Relaxed structures: Fm-3m CaF2(111) on R-3m RbHoO2(10-14)

4 cells of CaF2(111) on 2 of RbHoO2(10-14), with [1-21] along [1-210]; the film is strained by +3.7% and −1.0% in the plane and −1.1% along its normal. The learned potential PET-MAD placed the film on the substrate, for up to three pairs of terminations. DFT then relaxed up to 6 Å on each side of the interface, with the rest of the substrate held and the rest of the film rigid, and the same atoms of each slab alone.

The interface (24 Ca, 48 F, 16 Ho, 32 O and 16 Rb atoms), relaxed in r2SCAN+rVV10:
136
Lattice="6.891 0 0 0 7.5995 0 0 0 51.2" pbc="T T F"
Rb 1.731 4.194 6.699
Rb 5.176 4.194 6.699
O 3.442 6.556 6.995
O 6.887 6.556 6.995
Ho 1.721 0.349 7.26
Ho 5.166 0.349 7.26
O 3.443 1.918 7.367
O 6.889 1.918 7.367
O 1.721 0.527 9.44
O 5.167 0.527 9.44
Ho 3.444 2.07 9.647
Ho 6.89 2.07 9.647
Rb 0.003 5.758 9.649
Rb 3.448 5.758 9.649
O 1.721 3.526 9.932
O 5.167 3.526 9.932
O 0 2.098 11.989
O 3.446 2.098 11.989
Ho 1.723 3.588 12.241
Ho 5.168 3.588 12.241
Rb 1.723 7.388 12.241
Rb 5.168 7.388 12.241
O 0 5.078 12.492
O 3.446 5.078 12.492
O 1.723 3.661 14.531
O 5.168 3.661 14.531
Rb 0 1.351 14.783
Rb 3.446 1.351 14.783
Ho 0 5.151 14.783
Ho 3.446 5.151 14.783
O 1.723 6.641 15.035
O 5.168 6.641 15.035
O 0 5.223 17.073
O 3.446 5.223 17.073
Rb 1.723 2.913 17.325
Rb 5.168 2.913 17.325
Ho 1.723 6.713 17.325
Ho 5.168 6.713 17.325
O 0 0.603 17.577
O 3.446 0.603 17.577
O 1.723 6.785 19.616
O 5.168 6.785 19.616
Ho 0 0.675 19.867
Ho 3.446 0.675 19.867
Rb 0 4.475 19.867
Rb 3.446 4.475 19.867
O 1.723 2.165 20.119
O 5.168 2.165 20.119
O 6.883 0.749 22.142
O 3.452 0.754 22.155
Ho 1.716 2.229 22.409
Ho 5.173 2.221 22.406
Rb 5.158 6.048 22.401
Rb 1.752 6.071 22.451
O 3.438 3.713 22.68
O 0 3.767 22.664
O 1.664 2.28 24.613
O 5.218 2.308 24.697
Rb 0.056 0.041 24.941
Ho 3.455 3.74 24.894
Ho 6.86 3.851 24.882
Rb 3.507 0.054 25.064
O 5.108 5.255 25.073
O 1.764 5.068 25.471
F 3.232 2.72 27.073
F 6.563 4.326 27.262
F 6.502 0.705 27.416
F 3.174 6.624 27.497
Ca 1.952 4.675 27.812
Ca 5.405 6.298 28.01
Ca 5.398 2.59 28.113
Ca 1.954 0.812 28.205
F 0.896 2.677 28.82
F 4.242 4.492 28.783
F 0.772 6.426 28.771
F 4.18 0.873 28.896
F 5.421 6.443 30.307
F 1.956 0.745 30.428
F 5.484 2.676 30.393
F 2 4.585 30.365
Ca 0.855 2.699 31.14
Ca 4.255 4.563 31.119
Ca 0.833 6.435 31.127
Ca 4.31 0.754 31.161
F 6.567 0.747 31.896
F 3.142 2.659 31.89
F 6.569 4.578 31.904
F 3.148 6.467 31.903
F 4.329 0.766 33.463
F 0.884 2.665 33.463
F 4.329 4.565 33.463
F 0.884 6.465 33.463
Ca 6.616 0.766 34.227
Ca 3.171 2.666 34.227
Ca 6.616 4.565 34.227
Ca 3.171 6.465 34.227
F 2.011 0.764 34.991
F 5.457 2.664 34.991
F 2.011 4.564 34.991
F 5.457 6.463 34.991
F 6.626 0.766 36.56
F 3.181 2.665 36.56
F 6.626 4.565 36.56
F 3.181 6.465 36.56
Ca 2.022 0.766 37.324
Ca 5.468 2.666 37.324
Ca 2.022 4.565 37.324
Ca 5.468 6.465 37.324
F 4.308 0.764 38.088
F 0.863 2.664 38.088
F 4.308 4.564 38.088
F 0.863 6.463 38.088
F 2.054 0.763 39.659
F 5.5 2.663 39.659
F 2.054 4.562 39.659
F 5.5 6.462 39.659
Ca 4.344 0.764 40.426
Ca 0.898 2.663 40.426
Ca 4.344 4.563 40.426
Ca 0.898 6.463 40.426
F 6.642 0.762 41.193
F 3.197 2.662 41.193
F 6.642 4.562 41.193
F 3.197 6.462 41.193
F 4.402 0.761 42.735
F 0.956 2.661 42.735
F 4.402 4.561 42.735
F 0.956 6.461 42.735
Ca 6.686 0.761 43.508
Ca 3.241 2.661 43.508
Ca 6.686 4.56 43.508
Ca 3.241 6.46 43.508
F 2.114 0.761 44.296
F 5.559 2.661 44.296
F 2.114 4.56 44.296
F 5.559 6.46 44.296

The strained slab of Fm-3m CaF2(111) alone (24 Ca and 48 F atoms), relaxed in r2SCAN+rVV10:
72
Lattice="6.891 0 0 0 7.5995 0 0 0 30.24" pbc="T T F"
F 6.518 0.817 6.6
F 3.078 2.717 6.601
F 6.521 4.618 6.603
F 3.078 6.518 6.602
Ca 1.951 0.816 7.39
Ca 5.393 2.716 7.387
Ca 1.95 4.616 7.389
Ca 5.395 6.518 7.388
F 4.23 0.816 8.163
F 0.787 2.715 8.161
F 4.23 4.615 8.162
F 0.787 6.517 8.161
F 1.99 0.816 9.706
F 5.436 2.717 9.702
F 1.988 4.616 9.703
F 5.436 6.515 9.704
Ca 4.284 0.815 10.471
Ca 0.837 2.716 10.47
Ca 4.283 4.615 10.47
Ca 0.838 6.516 10.47
F 6.573 0.816 11.236
F 3.13 2.715 11.234
F 6.574 4.615 11.236
F 3.131 6.515 11.236
F 4.319 0.814 12.806
F 0.873 2.714 12.806
F 4.319 4.614 12.806
F 0.873 6.514 12.806
Ca 6.605 0.814 13.57
Ca 3.16 2.714 13.57
Ca 6.605 4.614 13.57
Ca 3.16 6.514 13.57
F 2.001 0.812 14.335
F 5.446 2.712 14.335
F 2.001 4.612 14.335
F 5.446 6.512 14.335
F 6.616 0.814 15.904
F 3.17 2.714 15.904
F 6.616 4.614 15.904
F 3.17 6.514 15.904
Ca 2.011 0.814 16.668
Ca 5.457 2.714 16.668
Ca 2.011 4.614 16.668
Ca 5.457 6.514 16.668
F 4.298 0.812 17.432
F 0.852 2.712 17.432
F 4.298 4.612 17.432
F 0.852 6.512 17.432
F 2.044 0.811 19.003
F 5.489 2.711 19.003
F 2.044 4.611 19.003
F 5.489 6.511 19.003
Ca 4.333 0.812 19.77
Ca 0.888 2.712 19.77
Ca 4.333 4.612 19.77
Ca 0.888 6.512 19.77
F 6.631 0.811 20.536
F 3.186 2.711 20.536
F 6.631 4.61 20.536
F 3.186 6.51 20.536
F 4.391 0.81 22.079
F 0.946 2.71 22.079
F 4.391 4.61 22.079
F 0.946 6.51 22.079
Ca 6.676 0.809 22.852
Ca 3.23 2.709 22.852
Ca 6.676 4.609 22.852
Ca 3.23 6.509 22.852
F 2.103 0.809 23.64
F 5.549 2.709 23.64
F 2.103 4.609 23.64
F 5.549 6.509 23.64
